Relaxed point defects in Sb2Se3 (Pnma)

Each is one defect in a periodic cell, named by the atoms that it adds and removes. Nearby atoms may have rearranged, and its site needn't be the most stable one. Unless it was free, the lattice is the bulk crystal's, which may come from another functional.

One Se vacancy (Sb24Se35, charge +2), loosely relaxed in r2SCAN+rVV10:
59
Lattice="0 0 -11.6022 0 -11.967 0 -12.0164 0 0" pbc="T T T"
Sb -10.338 -8.828 -11.364
Sb -10.324 -1.151 -11.36
Se -4.431 -8.999 -10.991
Sb -10.16 -4.99 -11.009
Se -4.459 -5.026 -10.997
Se -4.425 -1.055 -11.002
Se -0.604 -9.014 -10.163
Se -0.596 -0.96 -10.154
Se -0.608 -4.992 -10.099
Sb -5.596 -11.006 -9.654
Sb -5.632 -7.011 -9.614
Sb -5.624 -3.024 -9.623
Se -9.477 -7.017 -9.351
Se -9.466 -2.965 -9.361
Se -3.483 -10.99 -8.032
Se -3.49 -6.999 -8.034
Se -3.487 -3.01 -8.034
Sb -11.701 -6.99 -7.826
Sb -11.696 -2.917 -7.842
Sb -0.047 -10.924 -7.349
Se -6.665 -8.981 -7.304
Se -6.652 -4.988 -7.293
Se -6.652 -0.996 -7.3
Se -10.436 -0.849 -6.618
Se -10.474 -9.02 -6.525
Se -10.511 -4.956 -6.505
Sb -4.305 -8.985 -6.235
Sb -4.277 -5.011 -6.232
Sb -4.294 -1.029 -6.235
Sb -7.759 -6.965 -5.367
Sb -7.757 -2.983 -5.369
Sb -7.748 -10.956 -5.34
Se -1.517 -7.003 -5.201
Se -1.506 -3.009 -5.204
Se -1.554 -11.004 -5.075
Se -5.376 -10.974 -4.285
Se -5.387 -6.995 -4.314
Se -5.389 -2.993 -4.308
Sb -0.284 -5.004 -4.021
Sb -0.312 -8.932 -3.719
Sb -0.314 -1.066 -3.714
Se -8.534 -4.978 -3.574
Se -8.548 -0.988 -3.559
Se -8.536 -8.963 -3.549
Se -2.505 -1.039 -2.257
Se -2.513 -8.946 -2.248
Se -2.389 -4.985 -2.243
Sb -6.394 -8.975 -1.951
Sb -6.384 -4.962 -1.997
Sb -6.398 -0.953 -1.971
Se -11.397 -10.975 -1.591
Se -11.312 -7.011 -1.466
Se -11.302 -2.974 -1.45
Se -7.58 -10.942 -0.571
Se -7.554 -6.944 -0.603
Se -7.558 -2.959 -0.618
Sb -1.742 -10.981 -0.428
Sb -1.756 -6.983 -0.402
Sb -1.749 -3.021 -0.39

One Se vacancy (Sb24Se35, charge -2), relaxed in r2SCAN+rVV10:
59
Lattice="0 0 -11.6022 0 -11.967 0 -12.0164 0 0" pbc="T T T"
Sb -10.298 -8.987 -11.256
Sb -10.317 -4.934 -11.165
Sb -10.304 -1.045 -11.157
Se -4.439 -9.025 -10.906
Se -4.468 -5.013 -10.921
Se -4.51 -1.046 -10.879
Se -0.617 -8.916 -10.091
Se -0.699 -4.974 -10.124
Se -0.651 -1.015 -10.046
Sb -5.615 -7.019 -9.583
Sb -5.62 -11.03 -9.46
Sb -5.686 -3.018 -9.477
Se -9.479 -10.973 -9.371
Se -9.464 -6.957 -9.358
Se -9.523 -2.992 -9.274
Se -3.383 -10.959 -7.955
Sb -11.698 -10.916 -7.99
Se -3.449 -6.974 -8.017
Se -3.465 -2.988 -8.015
Sb -11.606 -6.982 -7.812
Sb -11.779 -3.019 -7.729
Se -6.628 -0.969 -7.311
Se -6.56 -8.973 -7.229
Se -6.608 -4.984 -7.244
Se -10.487 -9.001 -6.455
Se -10.461 -4.975 -6.385
Se -10.833 -0.87 -6.33
Sb -4.181 -8.89 -6.16
Sb -4.159 -4.902 -6.186
Sb -4.065 -0.9 -6.114
Sb -7.681 -11.004 -5.363
Sb -7.681 -2.986 -5.375
Sb -7.718 -6.976 -5.314
Se -1.583 -3.327 -5.289
Se -1.51 -7.19 -5.173
Sb -1.125 -0.325 -4.567
Se -5.294 -10.982 -4.271
Se -5.336 -6.984 -4.258
Se -5.322 -2.987 -4.268
Sb -0.358 -9.331 -3.979
Sb -0.31 -5.136 -3.986
Se -8.47 -8.991 -3.529
Se -8.452 -4.975 -3.538
Se -8.486 -0.994 -3.548
Se -2.495 -9.06 -2.315
Se -2.511 -5.015 -2.304
Se -2.681 -0.908 -2.244
Sb -6.325 -8.945 -1.924
Sb -6.3 -4.933 -1.921
Sb -6.344 -0.96 -1.917
Se -11.334 -6.987 -1.472
Se -11.355 -2.953 -1.505
Se -11.36 -11.008 -1.416
Se -7.535 -10.926 -0.579
Se -7.514 -6.939 -0.6
Se -7.543 -2.965 -0.589
Sb -1.739 -2.997 -0.573
Sb -1.79 -10.995 -0.501
Sb -1.725 -6.991 -0.522

One Se vacancy (Sb24Se35, charge -1, atomic moments summing to 0.5 μB), relaxed in r2SCAN+rVV10:
59
Lattice="0 0 -11.6022 0 -11.967 0 -12.0164 0 0" pbc="T T T"
Sb -10.279 -8.99 -11.219
Sb -10.286 -4.957 -11.122
Sb -10.275 -1.085 -11.128
Se -4.42 -8.995 -10.934
Se -4.463 -5.014 -10.934
Se -4.457 -1.047 -10.93
Se -0.607 -8.941 -10.069
Se -0.702 -4.977 -10.135
Se -0.635 -1.028 -10.052
Sb -5.58 -11.002 -9.567
Sb -5.624 -7.004 -9.567
Sb -5.686 -3.013 -9.554
Se -9.458 -11.013 -9.316
Se -9.467 -6.967 -9.313
Se -9.532 -2.989 -9.231
Se -3.407 -10.965 -7.983
Sb -11.695 -10.908 -8.01
Se -3.455 -6.976 -8.016
Se -3.494 -2.982 -8.03
Sb -11.623 -6.997 -7.771
Sb -11.809 -3.025 -7.681
Se -6.615 -4.974 -7.261
Se -6.643 -0.975 -7.317
Se -6.588 -8.97 -7.246
Se -10.514 -9.011 -6.431
Se -10.476 -4.978 -6.374
Sb -4.212 -8.9 -6.182
Sb -4.178 -4.914 -6.193
Sb -4.231 -0.951 -6.209
Se -10.895 -0.869 -6.232
Sb -7.723 -2.998 -5.355
Sb -7.74 -10.967 -5.321
Sb -7.71 -6.958 -5.349
Se -1.583 -3.298 -5.255
Se -1.501 -7.208 -5.161
Sb -1.216 -0.183 -4.683
Se -5.351 -10.975 -4.273
Se -5.337 -6.979 -4.28
Se -5.343 -2.982 -4.295
Sb -0.312 -5.135 -3.993
Sb -0.292 -9.292 -3.871
Se -8.477 -8.967 -3.528
Se -8.458 -4.972 -3.538
Se -8.51 -0.99 -3.531
Se -2.479 -9.069 -2.308
Se -2.493 -5.035 -2.285
Se -2.518 -0.903 -2.323
Sb -6.343 -0.956 -1.95
Sb -6.32 -8.934 -1.933
Sb -6.309 -4.943 -1.915
Se -11.29 -2.99 -1.482
Se -11.321 -10.995 -1.413
Se -11.297 -7.001 -1.437
Se -7.516 -10.921 -0.582
Se -7.525 -6.935 -0.599
Se -7.537 -2.956 -0.595
Sb -1.669 -3.039 -0.555
Sb -1.748 -11.017 -0.499
Sb -1.708 -7 -0.515

One Sb vacancy (Sb23Se36, charge -3), relaxed in r2SCAN+rVV10:
59
Lattice="0 0 -11.6022 0 -11.967 0 -12.0164 0 0" pbc="T T T"
Sb -10.331 -4.982 -11.199
Sb -10.212 -9.069 -11.064
Sb -10.209 -0.892 -11.081
Se -4.477 -9.018 -10.941
Se -4.492 -5.025 -10.949
Se -4.481 -1.035 -10.931
Se -0.645 -8.997 -10.191
Se -0.644 -0.994 -10.194
Se -0.662 -4.992 -10.14
Sb -5.728 -11.003 -9.628
Sb -5.711 -7 -9.612
Sb -5.723 -3.047 -9.619
Se -9.464 -7.013 -9.353
Se -9.453 -2.964 -9.371
Se -9.575 -10.982 -9.325
Se -3.545 -10.976 -8.051
Se -3.55 -3 -8.051
Se -3.539 -6.991 -8.048
Sb -11.565 -2.898 -7.655
Sb -11.583 -7.033 -7.646
Se -6.676 -8.972 -7.257
Se -6.683 -4.991 -7.332
Se -6.683 -0.99 -7.26
Se -10.469 -4.963 -6.43
Sb -4.254 -8.975 -6.24
Se -10.366 -8.766 -6.218
Sb -4.34 -4.998 -6.211
Se -10.353 -1.169 -6.215
Sb -4.263 -1.029 -6.245
Sb -7.755 -10.943 -5.353
Sb -7.876 -7.035 -5.358
Sb -7.885 -2.893 -5.36
Se -1.44 -10.986 -5.346
Se -1.566 -7.028 -5.217
Se -1.573 -2.992 -5.233
Se -5.356 -10.967 -4.317
Se -5.39 -6.961 -4.312
Se -5.391 -3.003 -4.321
Sb -0.324 -9.009 -3.953
Sb -0.351 -1.005 -3.953
Sb -0.46 -5.002 -3.693
Se -8.445 -8.972 -3.5
Se -8.592 -4.971 -3.525
Se -8.444 -0.969 -3.504
Se -2.529 -8.993 -2.293
Se -2.632 -4.996 -2.257
Se -2.544 -1.005 -2.284
Sb -6.373 -4.944 -2.07
Sb -6.217 -8.909 -1.988
Sb -6.216 -0.986 -1.997
Se -11.329 -10.978 -1.558
Se -11.409 -6.944 -1.579
Se -11.406 -3.047 -1.575
Se -7.423 -10.932 -0.685
Se -7.499 -6.95 -0.652
Se -7.501 -2.931 -0.654
Sb -1.69 -10.988 -0.497
Sb -1.727 -7.078 -0.431
Sb -1.723 -2.927 -0.419

One Sb vacancy (Sb23Se36, charge -2, atomic moments summing to 0.7 μB), relaxed in r2SCAN+rVV10:
59
Lattice="0 0 -11.6022 0 -11.967 0 -12.0164 0 0" pbc="T T T"
Sb -10.339 -4.988 -11.171
Sb -10.261 -0.916 -11.058
Sb -10.252 -9.07 -11.04
Se -4.483 -5.017 -10.951
Se -4.465 -9.008 -10.95
Se -4.46 -1.03 -10.947
Se -0.674 -9.002 -10.184
Se -0.677 -0.988 -10.172
Se -0.676 -5 -10.133
Sb -5.683 -10.995 -9.626
Sb -5.692 -6.989 -9.604
Sb -5.704 -3.035 -9.625
Se -9.466 -2.967 -9.364
Se -9.605 -10.987 -9.291
Se -9.473 -7.03 -9.342
Se -3.517 -10.971 -8.048
Se -3.528 -6.991 -8.042
Se -3.539 -2.994 -8.046
Sb -11.604 -2.919 -7.65
Sb -11.624 -7.05 -7.648
Se -6.664 -8.971 -7.264
Se -6.668 -4.984 -7.335
Se -6.669 -0.986 -7.26
Se -10.467 -4.986 -6.45
Se -10.401 -8.833 -6.272
Se -10.352 -1.166 -6.268
Sb -4.255 -8.979 -6.232
Sb -4.327 -4.991 -6.214
Sb -4.257 -1.02 -6.241
Sb -7.751 -10.944 -5.361
Sb -7.848 -7.025 -5.368
Sb -7.85 -2.895 -5.367
Se -1.454 -10.977 -5.322
Se -1.548 -7.004 -5.217
Se -1.555 -2.994 -5.23
Se -5.362 -10.961 -4.312
Se -5.391 -6.96 -4.311
Se -5.378 -2.997 -4.317
Sb -0.311 -8.995 -3.964
Sb -0.334 -0.988 -3.963
Sb -0.439 -4.994 -3.705
Se -8.463 -8.965 -3.522
Se -8.583 -4.967 -3.541
Se -8.456 -0.973 -3.523
Se -2.503 -8.987 -2.307
Se -2.608 -4.995 -2.264
Se -2.508 -1.019 -2.291
Sb -6.382 -4.946 -2.068
Sb -6.259 -8.91 -1.985
Sb -6.248 -0.974 -1.99
Se -11.33 -10.977 -1.562
Se -11.392 -6.964 -1.576
Se -11.381 -3.036 -1.534
Se -7.454 -10.926 -0.674
Se -7.512 -6.94 -0.642
Se -7.506 -2.927 -0.646
Sb -1.702 -10.99 -0.51
Sb -1.726 -7.074 -0.438
Sb -1.726 -2.939 -0.404

One interstitial Se atom (Sb24Se37, charge -2), relaxed in r2SCAN+rVV10:
61
Lattice="0 0 -11.6022 0 -11.967 0 -12.0164 0 0" pbc="T T T"
Sb -9.974 -8.966 -11.283
Sb -10.276 -4.999 -11.102
Sb -10.267 -0.971 -11.093
Se -4.534 -5.021 -11.007
Se -4.537 -1.016 -11.006
Se -4.565 -9.001 -10.868
Se -0.415 -9.048 -10.516
Se -0.686 -5.047 -10.178
Se -0.691 -0.969 -10.179
Sb -5.76 -3.012 -9.757
Sb -5.914 -11.013 -9.685
Sb -5.912 -6.98 -9.692
Se -9.461 -10.932 -9.421
Se -9.529 -7.05 -9.408
Se -9.483 -2.993 -9.371
Se -3.754 -11.153 -8.078
Se -3.756 -6.783 -8.078
Se -3.613 -2.984 -8.083
Se -1.679 -8.956 -7.841
Sb -11.813 -10.856 -7.552
Sb -11.626 -2.968 -7.582
Sb -11.861 -6.994 -7.526
Se -6.715 -8.962 -7.365
Se -6.804 -4.907 -7.237
Se -6.802 -1.028 -7.23
Sb -4.205 -8.967 -6.419
Se -10.402 -8.907 -6.38
Sb -4.386 -4.902 -6.254
Se -10.34 -4.836 -6.305
Se -10.364 -1.08 -6.313
Sb -4.396 -1.063 -6.256
Sb -7.76 -10.937 -5.353
Sb -7.754 -6.931 -5.345
Sb -7.926 -2.96 -5.321
Se -1.547 -3.044 -5.288
Se -1.455 -11.088 -5.24
Se -1.459 -6.929 -5.203
Se -5.388 -10.949 -4.3
Se -5.374 -6.967 -4.311
Se -5.471 -2.986 -4.249
Sb -0.328 -9.008 -3.763
Sb -0.299 -4.926 -3.812
Sb -0.303 -1.095 -3.833
Se -8.483 -8.948 -3.524
Se -8.523 -5.015 -3.489
Se -8.547 -0.923 -3.497
Se -2.573 -8.997 -2.367
Se -2.547 -1.06 -2.352
Se -2.537 -4.997 -2.328
Sb -6.275 -4.92 -2.055
Sb -6.29 -0.984 -2.072
Sb -6.281 -8.934 -2.03
Se -11.373 -11.046 -1.717
Se -11.351 -6.968 -1.693
Se -11.38 -3.013 -1.507
Se -7.488 -10.927 -0.707
Se -7.486 -6.918 -0.69
Se -7.536 -2.945 -0.668
Sb -1.684 -11.012 -0.526
Sb -1.661 -7.043 -0.509
Sb -1.749 -3.036 -0.499

One interstitial Se atom (Sb24Se37, charge -1, atomic moments summing to 0.6 μB), relaxed in r2SCAN+rVV10:
61
Lattice="0 0 -11.6022 0 -11.967 0 -12.0164 0 0" pbc="T T T"
Sb -9.946 -8.963 -11.243
Sb -10.306 -4.992 -11.126
Sb -10.31 -0.962 -11.142
Se -4.522 -5.025 -10.976
Se -4.529 -1.023 -10.993
Se -4.527 -9.003 -10.871
Se -0.47 -9.02 -10.587
Se -0.714 -5.034 -10.191
Se -0.719 -0.978 -10.194
Sb -5.856 -11.018 -9.685
Sb -5.854 -6.982 -9.672
Sb -5.738 -3.018 -9.683
Se -9.484 -10.938 -9.412
Se -9.527 -7.027 -9.393
Se -9.502 -2.989 -9.398
Se -1.518 -8.958 -8.17
Se -3.579 -2.987 -8.079
Se -3.722 -11.123 -8.042
Se -3.714 -6.826 -8.029
Sb -11.735 -10.918 -7.554
Sb -11.606 -2.978 -7.594
Sb -11.772 -6.961 -7.549
Se -6.72 -8.967 -7.311
Se -6.775 -4.913 -7.236
Se -6.783 -1.034 -7.229
Se -10.395 -8.921 -6.367
Sb -4.304 -8.977 -6.325
Se -10.317 -4.822 -6.281
Se -10.346 -1.103 -6.286
Sb -4.38 -1.064 -6.254
Sb -4.363 -4.917 -6.239
Se -1.477 -11.034 -5.28
Sb -7.776 -10.944 -5.326
Sb -7.762 -6.928 -5.329
Sb -7.878 -2.963 -5.3
Se -1.544 -3.031 -5.279
Se -1.483 -6.975 -5.244
Se -5.38 -10.945 -4.317
Se -5.361 -6.981 -4.33
Se -5.448 -2.996 -4.194
Sb -0.323 -1.068 -3.86
Sb -0.358 -8.998 -3.78
Sb -0.319 -4.954 -3.823
Se -8.483 -8.948 -3.513
Se -8.518 -5.019 -3.47
Se -8.546 -0.929 -3.482
Se -2.611 -8.997 -2.384
Se -2.57 -4.983 -2.357
Se -2.575 -1.047 -2.371
Sb -6.288 -8.933 -1.997
Sb -6.291 -4.912 -2.016
Sb -6.303 -0.992 -2.037
Se -11.413 -11.029 -1.682
Se -11.402 -6.966 -1.687
Se -11.4 -3.01 -1.547
Se -7.502 -10.91 -0.667
Se -7.534 -2.947 -0.653
Sb -1.772 -11.047 -0.578
Sb -1.747 -6.98 -0.57
Se -7.497 -6.941 -0.647
Sb -1.756 -3.023 -0.488

One interstitial Sb atom (Sb25Se36, charge +5), loosely relaxed in r2SCAN+rVV10:
61
Lattice="0 0 -11.6022 0 -11.967 0 -12.0164 0 0" pbc="T T T"
Sb -10.303 -5.062 -11.312
Sb -10.299 -9.056 -11.094
Sb -10.333 -1.052 -11.063
Se -4.49 -9.107 -10.931
Se -4.496 -4.968 -10.855
Se -4.543 -0.906 -10.937
Sb -2.5 -11.063 -10.31
Se -0.725 -5.04 -10.253
Se -0.716 -8.98 -9.998
Se -0.744 -1.137 -9.926
Sb -5.933 -10.948 -9.551
Se -9.542 -7.04 -9.425
Sb -5.633 -6.945 -9.424
Se -9.555 -3.057 -9.409
Sb -5.673 -3.021 -9.394
Se -9.471 -11.044 -9.322
Se -3.432 -6.999 -7.978
Se -3.458 -2.915 -7.97
Se -3.652 -10.965 -7.922
Sb -11.646 -10.998 -7.709
Sb -11.656 -6.944 -7.729
Sb -11.659 -3.096 -7.706
Se -6.579 -4.978 -7.396
Se -6.663 -8.938 -7.228
Se -6.689 -0.972 -7.211
Se -10.421 -8.945 -6.458
Se -10.364 -5.025 -6.427
Se -10.444 -1.073 -6.444
Sb -4.208 -4.95 -6.263
Sb -4.341 -8.802 -6.039
Sb -4.366 -1.084 -6.043
Se -1.426 -11.057 -5.314
Sb -7.757 -10.895 -5.314
Se -1.475 -7.023 -5.227
Sb -7.761 -6.916 -5.198
Se -1.497 -3.138 -5.2
Sb -7.784 -2.948 -5.24
Se -5.316 -6.911 -4.263
Se -5.345 -3.007 -4.292
Se -5.412 -10.928 -4.211
Sb -0.163 -9.018 -4.092
Sb -0.195 -1.119 -4.052
Sb -0.276 -5.06 -3.781
Se -8.524 -8.896 -3.487
Se -8.558 -0.989 -3.517
Se -8.44 -4.936 -3.437
Se -2.588 -8.903 -2.6
Se -2.622 -1.144 -2.6
Se -2.553 -5.059 -2.31
Sb -6.382 -0.922 -1.979
Sb -6.352 -8.897 -1.919
Se -11.309 -11.042 -1.72
Sb -6.31 -4.909 -1.691
Se -11.398 -3.02 -1.565
Sb -1.768 -11.014 -1.473
Se -11.379 -7.079 -1.525
Se -7.577 -10.893 -0.605
Sb -1.739 -6.969 -0.482
Se -7.545 -6.913 -0.497
Sb -1.764 -3.144 -0.537
Se -7.525 -2.877 -0.5

One interstitial Sb atom (Sb25Se36, charge +3), loosely relaxed in r2SCAN+rVV10:
61
Lattice="0 0 -11.6022 0 -11.967 0 -12.0164 0 0" pbc="T T T"
Sb -10.285 -4.989 -11.303
Sb -10.218 -8.956 -11.207
Sb -10.239 -1.01 -11.207
Se -4.524 -9.11 -10.858
Se -4.488 -5.02 -10.856
Se -4.515 -0.918 -10.85
Se -0.707 -5.012 -10.266
Sb -2.446 -11.054 -10.121
Se -0.59 -8.9 -10.098
Se -0.607 -1.156 -10.061
Sb -5.936 -10.985 -9.498
Se -9.445 -10.991 -9.4
Se -9.499 -6.977 -9.438
Sb -5.671 -6.988 -9.449
Sb -5.678 -3.082 -9.421
Se -9.502 -3.025 -9.442
Se -3.486 -7.037 -7.953
Se -3.489 -2.955 -7.949
Sb -11.581 -10.964 -7.79
Sb -11.644 -6.935 -7.81
Sb -11.626 -3.044 -7.78
Se -3.82 -10.975 -7.736
Se -6.614 -4.984 -7.332
Se -6.719 -8.92 -7.15
Se -6.719 -1.044 -7.134
Se -10.436 -8.922 -6.479
Se -10.371 -4.997 -6.47
Se -10.426 -1.028 -6.472
Sb -4.239 -5 -6.244
Sb -4.381 -8.846 -5.982
Sb -4.373 -1.125 -5.99
Sb -7.783 -10.953 -5.332
Se -1.452 -11.035 -5.35
Se -1.497 -6.98 -5.269
Se -1.487 -3.111 -5.274
Sb -7.834 -6.927 -5.176
Sb -7.816 -3.009 -5.199
Se -5.437 -10.962 -4.207
Se -5.407 -6.903 -4.216
Se -5.401 -3.068 -4.213
Sb -0.246 -8.994 -4.071
Sb -0.243 -1.079 -4.069
Sb -0.282 -5.037 -3.874
Se -8.54 -8.939 -3.476
Se -8.537 -1.009 -3.486
Se -8.537 -4.971 -3.36
Se -2.587 -8.941 -2.564
Se -2.596 -1.106 -2.58
Se -2.527 -5.031 -2.33
Sb -6.343 -0.96 -1.977
Sb -6.353 -8.926 -1.939
Se -11.236 -11.001 -1.765
Sb -6.342 -4.938 -1.764
Se -11.375 -7.041 -1.561
Se -11.385 -2.984 -1.568
Sb -1.707 -11.012 -1.32
Se -7.545 -10.936 -0.61
Sb -1.759 -3.098 -0.555
Se -7.518 -6.968 -0.503
Sb -1.729 -6.969 -0.499
Se -7.496 -2.898 -0.503

One interstitial Sb atom (Sb25Se36, charge +4, atomic moments summing to 0.7 μB), loosely relaxed in r2SCAN+rVV10:
61
Lattice="0 0 -11.6022 0 -11.967 0 -12.0164 0 0" pbc="T T T"
Sb -10.298 -5.047 -11.308
Sb -10.248 -9.028 -11.136
Sb -10.292 -1.058 -11.122
Se -4.504 -9.093 -10.893
Se -4.497 -4.978 -10.861
Se -4.545 -0.903 -10.9
Se -0.72 -5.048 -10.261
Sb -2.471 -11.051 -10.219
Se -0.646 -8.946 -10.044
Se -0.681 -1.163 -9.988
Sb -5.936 -10.947 -9.53
Se -9.454 -11.037 -9.355
Se -9.515 -7.025 -9.429
Sb -5.654 -6.948 -9.434
Se -9.534 -3.062 -9.423
Sb -5.678 -3.027 -9.42
Se -3.459 -6.999 -7.968
Se -3.474 -2.917 -7.967
Se -3.745 -10.95 -7.825
Sb -11.647 -6.955 -7.754
Sb -11.609 -10.997 -7.737
Sb -11.654 -3.09 -7.735
Se -6.599 -4.97 -7.361
Se -6.686 -8.914 -7.189
Se -6.699 -0.991 -7.176
Se -10.419 -8.949 -6.462
Se -10.433 -1.074 -6.457
Se -10.36 -5.023 -6.448
Sb -4.224 -4.951 -6.258
Sb -4.357 -8.802 -6.007
Sb -4.365 -1.087 -6.018
Se -1.437 -11.063 -5.333
Sb -7.766 -10.904 -5.321
Se -1.478 -7.009 -5.254
Sb -7.792 -6.901 -5.191
Se -1.49 -3.141 -5.238
Sb -7.797 -2.959 -5.225
Se -5.372 -3.023 -4.255
Se -5.421 -10.932 -4.212
Se -5.36 -6.887 -4.238
Sb -0.21 -9.019 -4.075
Sb -0.221 -1.115 -4.055
Sb -0.28 -5.062 -3.82
Se -8.528 -8.905 -3.484
Se -8.547 -0.983 -3.505
Se -8.492 -4.938 -3.404
Se -2.589 -8.937 -2.588
Se -2.61 -1.14 -2.59
Se -2.543 -5.062 -2.321
Sb -6.363 -0.926 -1.976
Sb -6.349 -8.9 -1.933
Se -11.266 -11.036 -1.758
Sb -6.332 -4.91 -1.731
Se -11.397 -3.018 -1.562
Se -11.378 -7.08 -1.547
Sb -1.732 -11.028 -1.399
Se -7.563 -10.898 -0.611
Sb -1.734 -6.991 -0.496
Se -7.534 -6.93 -0.506
Sb -1.767 -3.141 -0.538
Se -7.519 -2.87 -0.505

One interstitial Sb atom (Sb25Se36, charge +2, atomic moments summing to 0.5 μB), loosely relaxed in r2SCAN+rVV10:
61
Lattice="0 0 -11.6022 0 -11.967 0 -12.0164 0 0" pbc="T T T"
Sb -10.192 -8.989 -11.252
Sb -10.272 -5.011 -11.293
Sb -10.123 -1.041 -11.246
Se -4.487 -5.001 -10.858
Se -4.489 -9.078 -10.796
Se -4.493 -0.932 -10.8
Se -0.69 -5.024 -10.266
Se -0.578 -8.899 -10.167
Se -0.521 -1.184 -10.134
Sb -2.358 -11.083 -9.997
Sb -5.937 -10.954 -9.534
Sb -5.722 -6.961 -9.483
Sb -5.689 -3.049 -9.472
Se -9.459 -11.005 -9.435
Se -9.499 -7.006 -9.445
Se -9.458 -3.04 -9.441
Se -3.544 -6.993 -7.949
Se -3.53 -2.954 -7.936
Sb -11.623 -11.001 -7.802
Sb -11.66 -6.952 -7.821
Sb -11.62 -3.049 -7.81
Se -3.872 -10.942 -7.717
Se -6.68 -4.972 -7.24
Se -6.744 -8.894 -7.129
Se -6.741 -1.032 -7.105
Se -10.461 -8.949 -6.502
Se -10.394 -5.024 -6.486
Se -10.422 -1.058 -6.471
Sb -4.286 -4.975 -6.213
Sb -4.393 -8.809 -5.995
Sb -4.384 -1.107 -5.984
Se -1.45 -11.045 -5.353
Sb -7.803 -10.94 -5.302
Se -1.518 -6.999 -5.287
Se -1.49 -3.114 -5.302
Sb -7.848 -6.91 -5.189
Sb -7.846 -3.017 -5.245
Se -5.448 -10.945 -4.189
Se -5.435 -6.897 -4.179
Se -5.437 -3.032 -4.185
Sb -0.248 -9.005 -4.079
Sb -0.247 -1.112 -4.068
Sb -0.312 -5.056 -3.88
Se -8.519 -0.999 -3.474
Se -8.53 -8.931 -3.444
Se -8.571 -4.956 -3.361
Se -2.577 -1.105 -2.551
Se -2.562 -8.967 -2.529
Se -2.535 -5.024 -2.335
Sb -6.328 -0.957 -1.992
Sb -6.34 -8.913 -1.932
Se -11.172 -11.005 -1.821
Sb -6.367 -4.932 -1.81
Se -11.372 -7.03 -1.582
Se -11.363 -3.014 -1.599
Sb -1.647 -11.026 -1.222
Se -7.513 -10.928 -0.584
Sb -1.726 -3.078 -0.556
Se -7.524 -6.952 -0.504
Sb -1.727 -6.986 -0.518
Se -7.497 -2.891 -0.507

Se in place of one Sb atom (Sb23Se37, charge +1), loosely relaxed in r2SCAN+rVV10:
60
Lattice="0 0 -11.6022 0 -11.967 0 -12.0164 0 0" pbc="T T T"
Sb -10.291 -8.952 -11.159
Sb -10.31 -4.972 -11.169
Sb -10.3 -0.984 -11.159
Se -4.508 -9.009 -10.955
Se -4.563 -5.025 -10.969
Se -4.517 -1.057 -10.951
Se -0.652 -8.977 -10.104
Se -0.666 -4.981 -10.116
Se -0.656 -0.988 -10.099
Sb -5.729 -11.001 -9.595
Sb -5.737 -7.014 -9.612
Sb -5.754 -3.042 -9.629
Se -9.456 -10.961 -9.363
Se -9.484 -6.969 -9.368
Se -9.485 -2.981 -9.37
Se -3.489 -10.99 -8.115
Se -3.547 -6.989 -8.089
Se -3.561 -3.023 -8.098
Sb -11.609 -10.941 -7.785
Sb -11.638 -6.97 -7.754
Sb -11.631 -2.94 -7.757
Se -6.685 -4.99 -7.273
Se -6.662 -9.035 -7.25
Se -6.663 -0.943 -7.236
Se -10.458 -8.944 -6.396
Se -10.478 -4.951 -6.413
Se -10.453 -0.953 -6.392
Sb -4.225 -8.968 -6.346
Sb -4.224 -1.055 -6.345
Sb -4.294 -5.003 -6.186
Sb -7.726 -7.004 -5.422
Sb -7.721 -2.931 -5.427
Se -1.589 -10.997 -5.197
Se -1.572 -7.006 -5.202
Se -1.569 -3.024 -5.204
Se -7.452 -10.955 -4.992
Se -5.218 -10.976 -4.258
Se -5.353 -6.981 -4.334
Se -5.347 -3.006 -4.344
Sb -0.413 -9.003 -3.843
Sb -0.414 -5.008 -3.815
Sb -0.411 -1.017 -3.841
Se -8.378 -9.096 -3.56
Se -8.538 -4.981 -3.612
Se -8.358 -0.866 -3.555
Se -2.572 -8.977 -2.251
Se -2.574 -0.999 -2.255
Se -2.586 -4.991 -2.245
Sb -6.381 -4.963 -2.108
Sb -6.203 -8.945 -1.848
Sb -6.191 -0.965 -1.828
Se -11.396 -10.967 -1.523
Se -11.401 -6.977 -1.504
Se -11.406 -2.989 -1.514
Se -7.579 -6.989 -0.724
Se -7.592 -2.911 -0.737
Se -7.484 -10.931 -0.597
Sb -1.743 -10.978 -0.45
Sb -1.759 -6.986 -0.433
Sb -1.764 -3.008 -0.447
